Relaxed structures: P63/mmc Ti2AlN(0001) on P63/mmc LiO(0001)

2 cells of Ti2AlN(0001) on 2 of LiO(0001), with [11-20] along [2-1-10]; the film is strained by +4.2% and +4.2% in the plane and −2.2% along its normal. The learned potential PET-MAD placed the film on the substrate, for up to three pairs of terminations. DFT then relaxed up to 6 Å on each side of the interface, with the rest of the substrate held and the rest of the film rigid, and the same atoms of each slab alone.

The interface (4 Al, 20 Li, 4 N, 20 O and 8 Ti atoms), relaxed in r2SCAN+rVV10:
56
Lattice="-1.5502 2.6851 0 -4.6507 -2.6851 0 0 0 44.8" pbc="T T F"
Li -1.581 2.664 6.973
O -4.692 -0.923 7.548
O -3.033 1.825 7.703
Li -3.006 -1.733 8.234
Li -1.633 0.845 8.455
O -4.676 -0.909 9.074
O -3.083 1.799 9.229
Li -6.191 0.004 10.247
Li -3.114 -0.007 10.263
O -3.1 -1.79 11.367
O -1.55 0.895 11.367
Li -4.651 -0.895 12.137
Li -1.55 -0.895 12.137
O -3.1 -1.79 12.907
O -1.55 0.895 12.907
Li -3.1 0 14.028
Li 0 0 14.028
O -4.651 -0.895 15.149
O -1.55 -0.895 15.149
Li -3.1 -1.79 15.918
Li -1.55 0.895 15.918
O -4.651 -0.895 16.688
O -1.55 -0.895 16.688
Li -3.1 0 17.809
Li 0 0 17.809
O -3.1 -1.79 18.93
O -1.55 0.895 18.93
Li -4.651 -0.895 19.7
Li -1.55 -0.895 19.7
O -3.149 -1.771 20.415
O -1.501 0.951 20.453
Li -4.619 -2.611 21.369
Li -4.34 0.609 22.302
Li -1.717 0.515 22.591
O -4.649 -1.277 22.887
O -3.087 1.48 23.296
Li -1.476 2.385 23.871
Li -3.159 -0.406 23.957
O -3.106 -0.347 25.896
O -1.521 2.356 25.883
Ti -3.081 1.456 26.786
Ti -4.644 -1.235 26.856
N -4.635 0.56 28.043
N -1.544 0.554 28.027
Ti -3.086 -0.336 29.156
Ti -1.542 2.346 29.164
Al -4.643 -1.234 31.346
Al -3.092 1.451 31.346
Ti -3.093 -0.341 33.524
Ti -1.542 2.344 33.524
N -4.645 0.554 34.628
N -1.544 0.554 34.628
Ti -4.645 -1.238 35.756
Ti -3.094 1.447 35.756
Al -3.103 -0.35 37.947
Al -1.553 2.336 37.947

The slab of P63/mmc LiO(0001) alone (20 Li and 20 O atoms), relaxed in r2SCAN+rVV10:
40
Lattice="-1.5502 2.6851 0 -4.6507 -2.6851 0 0 0 32" pbc="T T F"
Li -1.581 2.664 7.056
O -4.692 -0.923 7.631
O -3.033 1.825 7.787
Li -3.006 -1.733 8.317
Li -1.633 0.845 8.538
O -4.676 -0.909 9.158
O -3.083 1.799 9.313
Li -6.191 0.004 10.331
Li -3.114 -0.007 10.346
O -3.1 -1.79 11.451
O -1.55 0.895 11.451
Li -4.651 -0.895 12.221
Li -1.55 -0.895 12.221
O -3.1 -1.79 12.991
O -1.55 0.895 12.991
Li -3.1 0 14.111
Li 0 0 14.111
O -4.651 -0.895 15.232
O -1.55 -0.895 15.232
Li -3.1 -1.79 16.002
Li -1.55 0.895 16.002
O -4.651 -0.895 16.772
O -1.55 -0.895 16.772
Li -3.1 0 17.893
Li 0 0 17.893
O -3.1 -1.79 19.013
O -1.55 0.895 19.013
Li -4.651 -0.895 19.783
Li -1.55 -0.895 19.783
O -3.1 -1.79 20.541
O -1.554 0.893 20.544
Li -3.095 0.003 21.674
Li -0.019 -0.01 21.654
O -4.644 -0.891 22.706
O -1.578 -0.911 22.883
Li -3.189 -1.841 23.466
Li -1.45 0.954 23.7
O -4.579 -0.853 24.229
O -1.583 -0.913 24.408
Li -3.128 -0.015 24.974

The strained slab of P63/mmc Ti2AlN(0001) alone (4 Al, 4 N and 8 Ti atoms), relaxed in r2SCAN+rVV10:
16
Lattice="-1.5502 2.6851 0 -4.6507 -2.6851 0 0 0 24" pbc="T T F"
Ti -4.654 -1.236 6.481
Ti -3.104 1.45 6.481
N -4.652 0.557 7.55
N -1.551 0.557 7.55
Ti -3.101 -0.338 8.68
Ti -1.55 2.347 8.68
Al -4.652 -1.233 10.887
Al -3.102 1.452 10.887
Ti -3.102 -0.339 13.065
Ti -1.551 2.346 13.065
N -4.654 0.555 14.17
N -1.554 0.555 14.17
Ti -4.654 -1.237 15.297
Ti -3.103 1.448 15.297
Al -3.112 -0.348 17.488
Al -1.562 2.337 17.488
